Relaxed structures from a DFT study of Sn on Sc's site in ScAl7N8 (Cm)

They can include metastable forms and reference structures, such as a clean host or a free molecule. Learned potentials proposed many of the starting structures, and made any amorphous part.

A periodic cell (Al28N32Sc3Sn, charge -3, net moment 2 μB), relaxed in HSE06:
64
Lattice="-5.0116 6.3218 5.4805 5.0116 6.3218 -5.4805 -5.0257 6.3218 -5.484" pbc="T T T"
Al 0.006 11.096 -8.279
N -0.631 9.5 -7.444
Al -2.507 9.48 -7.332
Al -2.453 12.643 -7.273
N -0.539 12.643 -7.259
Sn -4.711 6.324 -5.469
Al -0.198 6.321 -5.459
N 1.796 6.321 -5.47
Al -4.984 9.342 -5.465
N -2.983 9.494 -5.46
Sc -0.051 9.522 -5.489
N 1.992 9.491 -5.508
Sc -5.035 12.643 -5.459
N -2.985 15.793 -5.46
Al -4.985 15.944 -5.465
N -2.965 12.644 -5.448
Al -2.429 7.854 -4.562
N -5.593 10.915 -4.57
N -5.593 14.371 -4.57
Al 2.398 7.887 -4.539
N -5.82 8.011 -4.45
Al -2.447 11.08 -4.513
N -0.566 11.173 -4.452
Al -2.447 14.207 -4.513
N -5.817 17.277 -4.451
N -0.494 7.925 -4.41
Al -5.005 7.869 -2.799
Al -4.991 11.001 -2.807
Al -4.99 14.286 -2.807
N -3.07 4.724 -2.726
Al 0.021 4.732 -2.67
N 1.906 4.766 -2.659
N -3.07 7.92 -2.725
Al 0.02 7.911 -2.67
N 1.905 7.877 -2.659
N -3.105 11.01 -2.743
N -3.105 14.277 -2.743
Al 0.024 11.129 -2.641
N -5.642 9.465 -1.962
N -5.447 12.643 -2.049
N -0.818 12.643 -1.967
Al -2.521 6.322 -1.854
N -0.638 6.321 -1.902
Al -7.519 9.485 -1.851
Al -7.381 12.643 -1.887
N -0.546 3.139 -1.799
Al -2.453 3.159 -1.823
Al -2.452 9.484 -1.823
N -0.546 9.504 -1.799
Al -2.646 12.643 -1.819
N -7.104 12.642 -0.08
N -3.014 6.322 0.014
Sc -5.06 9.443 -0.009
N -3.017 9.474 -0.027
Al -4.969 6.321 0.063
Al -2.451 4.69 0.912
Al -2.451 7.952 0.912
Al -7.439 11.109 0.919
Al -2.612 11.078 0.941
N -5.578 7.792 1.028
N -5.506 11.039 1.071
N -3.052 4.745 2.714
N -3.053 7.897 2.714
Al -4.988 7.836 2.84

A periodic cell (Al28N32Sc3Sn, net moment 1 μB), relaxed in HSE06:
64
Lattice="-5.0116 6.3218 5.4805 5.0116 6.3218 -5.4805 -5.0257 6.3218 -5.484" pbc="T T T"
Al 0.019 11.078 -8.234
N -0.641 9.509 -7.458
Al -2.525 9.481 -7.337
Al -2.447 12.648 -7.295
N -0.529 12.65 -7.285
Sn -4.919 6.473 -5.572
N 1.948 6.335 -5.469
Al -4.986 9.446 -5.463
N -3.016 9.479 -5.464
Sc -0.027 9.487 -5.515
N 2.031 9.486 -5.484
N -2.967 12.64 -5.474
Al -4.983 15.832 -5.472
N -3.034 15.802 -5.454
Al 0.005 6.315 -5.45
N -5.569 17.406 -4.562
N -0.556 7.826 -4.491
Al -2.431 7.896 -4.527
Al 2.479 7.921 -4.515
N -5.604 10.961 -4.509
Al -2.47 11.078 -4.532
N -0.582 11.139 -4.513
Al -2.465 14.201 -4.527
N -5.596 14.343 -4.517
N -5.692 8.018 -4.41
Al 0.024 11.049 -2.759
Al -4.991 14.263 -2.755
N -3.089 4.734 -2.727
Al 0.037 4.76 -2.721
N 1.949 4.764 -2.724
Al -5.004 7.93 -2.69
N -3.09 7.91 -2.73
Al 0.023 7.88 -2.719
N 1.918 7.891 -2.692
Al -5.001 11.029 -2.744
N -3.104 11.029 -2.731
N -3.091 14.25 -2.723
N -0.712 12.581 -1.998
N -0.626 6.319 -1.921
N -5.646 9.493 -1.896
Al -2.449 3.169 -1.822
N -0.538 3.172 -1.821
Al -2.51 6.318 -1.84
Al -7.53 9.485 -1.829
Al -2.439 9.481 -1.831
N -0.526 9.481 -1.827
Al -7.418 12.642 -1.843
Al -2.58 12.634 -1.85
N -5.513 12.652 -1.844
Al -4.978 6.323 0.042
N -3.021 6.328 0.021
Sc -0.009 6.324 0.008
Sc -4.993 9.473 0.023
N -2.927 9.503 0
N -7.807 12.6 0.022
Al -2.463 4.718 0.94
Al -2.453 7.931 0.94
Al -2.464 11.088 0.932
N -5.589 7.81 1.006
Al -7.437 11.037 0.971
N -5.56 11.132 0.998
N -3.06 7.877 2.748
N -3.075 4.758 2.762
Al -4.981 7.873 2.788

A periodic cell (Al28N32Sc3Sn, charge +1), relaxed in DD-RSH-CAM:
64
Lattice="-5.0116 6.3218 5.4805 5.0116 6.3218 -5.4805 -5.0257 6.3218 -5.484" pbc="T T T"
Al 0.024 11.047 -8.197
N -0.634 9.49 -7.425
Al -2.52 9.484 -7.331
Al -2.449 12.643 -7.307
N -0.53 12.644 -7.307
Al -2.521 15.803 -7.331
N -2.946 6.321 -5.479
Al 0.039 6.322 -5.453
N 1.98 6.322 -5.463
Al -4.982 9.501 -5.469
N -3.034 9.477 -5.467
Sc -0.013 9.489 -5.488
N 2.056 9.48 -5.481
N -2.966 12.643 -5.485
Al -4.983 15.785 -5.47
N -3.034 15.81 -5.467
N -0.579 7.811 -4.505
Al -2.448 7.91 -4.521
Al 2.518 7.917 -4.537
N -5.603 7.976 -4.509
N -5.605 10.963 -4.498
Al -2.472 11.083 -4.538
N -0.588 11.156 -4.489
Al -2.472 14.203 -4.538
N -5.605 14.324 -4.498
N -5.603 17.31 -4.511
N -3.085 4.728 -2.73
Al 0.027 4.767 -2.736
N 1.937 4.754 -2.727
Al -4.987 7.919 -2.716
N -3.084 7.914 -2.73
Al 0.027 7.876 -2.735
N 1.937 7.888 -2.726
Al -4.991 11.037 -2.739
N -3.081 11.052 -2.725
Al 0.033 11.061 -2.745
Al -4.991 14.249 -2.739
N -3.081 14.237 -2.725
N -0.624 6.322 -1.928
N -5.647 9.475 -1.943
Al -7.438 12.643 -1.857
N -0.626 12.643 -1.916
Al -2.438 3.159 -1.826
N -0.522 3.161 -1.823
Al -2.507 6.321 -1.843
Al -2.44 9.484 -1.827
N -0.523 9.483 -1.824
N -5.538 12.643 -1.82
Al -2.549 12.644 -1.84
Al -4.981 6.322 0.032
N -3.024 6.322 0.016
Sc -0.009 6.322 0.005
Sc -5.024 9.476 -0.007
N -2.955 9.485 -0.002
Sn -10.004 12.644 -0.012
Al -2.463 4.723 0.944
Al -2.463 7.92 0.943
Al -2.494 11.048 0.943
N -5.599 7.809 0.992
Al -7.458 11.054 0.96
N -5.59 11.154 0.975
Al -4.979 7.904 2.736
N -3.078 4.759 2.761
N -3.077 7.884 2.76

A periodic cell (Al28N32Sc3Sn, charge -1), relaxed in DD-RSH-CAM:
64
Lattice="-5.0116 6.3218 5.4805 5.0116 6.3218 -5.4805 -5.0257 6.3218 -5.484" pbc="T T T"
Al -0.005 11.055 -8.227
N -0.641 9.484 -7.422
Al -2.522 9.469 -7.309
Al -2.446 12.645 -7.273
N -0.531 12.645 -7.28
Sn -4.917 6.323 -5.483
N 1.846 6.323 -5.453
Sc -0.002 9.523 -5.485
N 2.042 9.499 -5.485
Sc -5.041 12.645 -5.455
N -2.972 12.645 -5.453
Al -0.206 6.323 -5.437
Al -5.013 9.434 -5.437
N -3.038 9.461 -5.446
N -3.038 15.829 -5.446
Al -5.013 15.856 -5.437
Al -2.37 7.886 -4.527
Al 2.432 7.892 -4.529
N -5.736 7.981 -4.472
N -5.609 10.945 -4.518
Al -2.471 11.073 -4.519
N -0.59 11.169 -4.473
Al -2.471 14.217 -4.519
N -5.609 14.345 -4.518
N -5.735 17.308 -4.472
N -0.476 7.933 -4.408
Al -4.978 11.021 -2.767
Al -4.978 14.268 -2.767
N -3.088 4.738 -2.738
Al 0.049 4.739 -2.67
N 1.937 4.757 -2.665
Al -5.016 7.913 -2.747
N -3.089 7.908 -2.738
Al 0.048 7.906 -2.67
N 1.937 7.888 -2.665
N -3.087 11.019 -2.727
Al 0.002 11.104 -2.702
N -3.087 14.271 -2.727
N -5.449 12.645 -1.976
N -0.631 6.323 -1.904
N -5.653 9.484 -1.941
N -0.759 12.645 -1.928
N -0.532 3.14 -1.787
Al -2.444 3.169 -1.819
Al -2.518 6.323 -1.844
Al -7.534 9.498 -1.828
Al -2.444 9.477 -1.819
N -0.531 9.506 -1.787
Al -7.364 12.645 -1.844
Al -2.632 12.645 -1.808
Al -4.982 6.323 0.05
N -3.026 6.323 0.024
Sc -5.014 9.444 -0.004
N -2.969 9.468 -0.004
N -7.172 12.644 -0.016
Al -2.464 4.717 0.952
N -5.602 7.798 1.007
Al -2.464 7.929 0.952
Al -7.381 11.081 0.953
Al -2.579 11.075 0.951
N -5.487 11.034 1.072
N -3.084 4.768 2.764
Al -5.009 7.864 2.779
N -3.083 7.878 2.764

A periodic cell (Al28N32Sc3Sn, charge -2, net moment 1 μB), relaxed in DD-RSH-CAM:
64
Lattice="-5.0116 6.3218 5.4805 5.0116 6.3218 -5.4805 -5.0257 6.3218 -5.484" pbc="T T T"
Al -0.018 11.074 -8.256
N -0.633 9.49 -7.436
Al -2.513 9.485 -7.327
N -0.541 12.648 -7.262
Al -2.458 12.652 -7.269
N 1.815 6.329 -5.462
Sn -4.828 6.389 -5.512
Al -4.982 9.347 -5.466
N -2.982 9.512 -5.457
Sc -0.028 9.533 -5.492
N 2.017 9.496 -5.492
Sc -5.044 12.634 -5.457
N -3.021 15.819 -5.452
Al -0.212 6.332 -5.45
N -2.975 12.658 -5.447
Al -5.013 15.908 -5.44
Al -2.386 7.905 -4.568
Al 2.408 7.891 -4.523
N -5.598 10.91 -4.546
Al -2.455 11.095 -4.521
N -0.575 11.183 -4.467
Al -2.459 14.222 -4.514
N -5.598 14.356 -4.549
N -5.793 17.301 -4.458
N -0.483 7.941 -4.407
N -5.787 7.977 -4.419
N -3.099 7.914 -2.758
Al -4.983 11.012 -2.793
Al -4.978 14.28 -2.794
N -3.101 4.748 -2.743
Al 0.018 4.749 -2.678
N 1.908 4.773 -2.662
Al -5.033 7.91 -2.738
Al 0.03 7.915 -2.666
N 1.912 7.894 -2.653
N -3.095 11.022 -2.74
Al 0.004 11.104 -2.693
N -3.089 14.273 -2.73
N -5.444 12.647 -2.023
Al -2.528 6.328 -1.858
N -0.645 6.335 -1.904
N -5.655 9.491 -1.932
N -0.771 12.618 -1.935
Al -7.351 12.67 -1.887
Al -2.457 3.18 -1.826
N -0.559 3.163 -1.802
Al -7.534 9.502 -1.83
Al -2.458 9.484 -1.831
N -0.547 9.51 -1.793
Al -2.634 12.643 -1.809
N -7.147 12.676 -0.067
N -3.019 6.326 0.014
Sc -5.047 9.455 0.014
N -3.002 9.475 -0.027
Al -4.974 6.336 0.064
Al -2.453 4.704 0.933
Al -2.454 7.949 0.921
Al -7.446 11.125 0.914
Al -2.597 11.082 0.945
N -5.59 7.8 1.038
N -5.522 11.059 1.066
N -3.077 4.772 2.75
N -3.056 7.901 2.721
Al -4.986 7.859 2.842

A periodic cell (Al28N32Sc3Sn, charge -3, net moment 2 μB), relaxed in DD-RSH-CAM:
64
Lattice="-5.0116 6.3218 5.4805 5.0116 6.3218 -5.4805 -5.0257 6.3218 -5.484" pbc="T T T"
Al 0.005 11.096 -8.279
N -0.63 9.499 -7.443
Al -2.507 9.48 -7.332
Al -2.454 12.643 -7.272
N -0.542 12.643 -7.259
Sn -4.726 6.324 -5.469
Al -0.203 6.321 -5.454
N 1.799 6.321 -5.469
Al -4.987 9.343 -5.465
N -2.981 9.495 -5.46
Sc -0.048 9.521 -5.488
N 1.995 9.491 -5.507
Sc -5.035 12.643 -5.46
N -2.984 15.792 -5.459
Al -4.987 15.942 -5.465
N -2.965 12.644 -5.446
Al -2.427 7.852 -4.563
N -5.593 10.916 -4.569
N -5.592 14.371 -4.569
Al 2.402 7.889 -4.538
Al -2.445 11.081 -4.512
N -0.566 11.173 -4.452
Al -2.445 14.206 -4.512
N -5.816 17.276 -4.45
N -0.497 7.924 -4.41
N -5.819 8.012 -4.449
Al -5.006 7.87 -2.799
Al -4.991 11.001 -2.807
Al -4.99 14.285 -2.807
N -3.071 4.724 -2.726
Al 0.02 4.733 -2.673
N 1.905 4.766 -2.659
N -3.071 7.919 -2.725
Al 0.02 7.91 -2.673
N 1.904 7.877 -2.659
N -3.106 11.01 -2.743
N -3.106 14.277 -2.743
Al 0.024 11.128 -2.642
N -5.448 12.643 -2.051
N -5.642 9.466 -1.961
N -0.817 12.643 -1.968
Al -2.52 6.322 -1.856
N -0.638 6.321 -1.903
Al -7.518 9.485 -1.851
Al -7.378 12.643 -1.885
N -0.548 3.14 -1.8
Al -2.453 3.16 -1.824
Al -2.452 9.483 -1.824
N -0.547 9.502 -1.8
Al -2.644 12.643 -1.821
N -7.102 12.642 -0.081
N -3.014 6.322 0.013
Sc -5.058 9.443 -0.008
N -3.015 9.474 -0.026
Al -4.971 6.321 0.065
Al -2.449 4.69 0.913
Al -2.448 7.953 0.913
Al -7.437 11.111 0.918
Al -2.608 11.076 0.942
N -5.578 7.792 1.028
N -5.508 11.039 1.071
N -3.052 4.744 2.713
N -3.052 7.898 2.714
Al -4.988 7.837 2.839

A periodic cell (Al28N32Sc3Sn, net moment 1 μB), relaxed in DD-RSH-CAM:
64
Lattice="-5.0116 6.3218 5.4805 5.0116 6.3218 -5.4805 -5.0257 6.3218 -5.484" pbc="T T T"
Al 0.021 11.08 -8.241
N -0.638 9.51 -7.467
Al -2.521 9.481 -7.34
Al -2.45 12.643 -7.293
N -0.533 12.645 -7.282
Al -2.521 15.801 -7.309
Sn -4.937 6.49 -5.572
Al 0.004 6.312 -5.453
N 1.937 6.331 -5.47
Al -4.987 9.427 -5.469
N -3.013 9.477 -5.466
Sc -0.037 9.481 -5.519
N 2.025 9.481 -5.482
N -2.968 12.637 -5.471
Al -4.985 15.837 -5.472
N -3.036 15.797 -5.454
N -5.569 17.413 -4.568
N -0.573 7.816 -4.495
Al -2.445 7.886 -4.532
Al 2.474 7.917 -4.513
N -5.607 10.948 -4.511
Al -2.47 11.074 -4.535
N -0.582 11.135 -4.51
Al -2.461 14.198 -4.527
N -5.595 14.344 -4.52
N -5.705 8.017 -4.393
Al 0.022 11.039 -2.759
Al -4.991 14.262 -2.76
N -3.089 4.728 -2.727
Al 0.032 4.762 -2.73
N 1.948 4.761 -2.731
Al -5.005 7.924 -2.686
N -3.09 7.91 -2.729
Al 0.017 7.873 -2.724
N 1.911 7.886 -2.693
Al -5.005 11.02 -2.748
N -3.108 11.028 -2.734
N -3.09 14.238 -2.725
N -0.708 12.564 -1.995
N -0.631 6.315 -1.925
N -5.649 9.487 -1.896
Al -2.452 3.162 -1.822
N -0.546 3.179 -1.829
Al -2.514 6.316 -1.843
Al -2.443 9.482 -1.829
N -0.531 9.471 -1.829
Al -7.424 12.641 -1.848
N -5.523 12.648 -1.846
Al -2.575 12.625 -1.848
Al -4.98 6.318 0.049
N -3.021 6.322 0.018
Sc -0.012 6.317 0.008
Sc -4.999 9.469 0.025
N -2.931 9.5 0.002
N -7.853 12.594 0.014
Al -2.464 4.712 0.94
Al -2.45 7.926 0.936
Al -2.461 11.087 0.926
N -5.588 7.804 1.016
Al -7.451 11.04 0.965
N -5.575 11.136 0.992
N -3.055 7.88 2.742
N -3.077 4.753 2.762
Al -4.977 7.868 2.803

A periodic cell (Al28N32Sc3Sn, charge -3), relaxed in DD-RSH-CAM:
64
Lattice="-5.0116 6.3218 5.4805 5.0116 6.3218 -5.4805 -5.0257 6.3218 -5.484" pbc="T T T"
Al -0.032 11.075 -8.203
N -0.64 9.484 -7.396
Al -2.519 9.476 -7.3
Al -2.459 12.644 -7.257
N -0.541 12.655 -7.235
Al -0.21 6.321 -5.45
N 1.8 6.333 -5.455
N 1.978 9.512 -5.524
Sc -5.031 12.691 -5.453
N -2.884 15.721 -5.465
Al -4.934 16.046 -5.478
Al -5.018 9.373 -5.423
N -3.01 9.483 -5.444
Sc -0.062 9.511 -5.442
N -2.962 12.624 -5.431
Al -2.499 7.809 -4.584
N -5.578 10.966 -4.56
N -5.578 14.426 -4.554
Al 2.402 7.907 -4.523
Al -2.444 11.068 -4.496
Al -2.421 14.173 -4.508
N -0.536 7.896 -4.406
N -5.862 8.1 -4.399
N -0.565 11.172 -4.408
N -5.843 17.323 -4.36
N -3.103 4.739 -2.767
Al -5.026 7.9 -2.792
Al -4.96 11.023 -2.8
Al -4.968 14.302 -2.802
Al 0.014 4.738 -2.652
N -3.098 7.909 -2.725
Al -0.004 7.9 -2.67
N -3.073 11.032 -2.717
N -3.08 14.27 -2.736
N 1.889 4.759 -2.625
N 1.884 7.87 -2.645
Al 0.056 11.111 -2.579
N -5.423 12.662 -2.051
Al -2.533 6.326 -1.856
N -0.655 6.314 -1.892
Al -7.491 9.473 -1.858
N -5.612 9.5 -1.946
Al -7.314 12.615 -1.925
N -0.739 12.689 -1.9
N -0.551 3.141 -1.783
Al -2.463 3.171 -1.832
Al -2.461 9.472 -1.81
N -0.573 9.478 -1.798
Al -2.606 12.66 -1.785
N -7.124 12.602 -0.114
N -3.004 6.331 0.022
Sc -5.071 9.435 0.008
N -3.018 9.488 0
Sn -9.732 12.488 -0.017
Al -4.955 6.307 0.088
Al -2.435 4.692 0.908
Al -2.436 7.972 0.932
Al -7.419 11.051 0.87
N -5.558 7.77 1.046
Al -2.631 11.094 0.978
N -5.5 11.043 1.085
N -3.026 4.737 2.702
Al -4.991 7.868 2.816
N -3.06 7.882 2.754
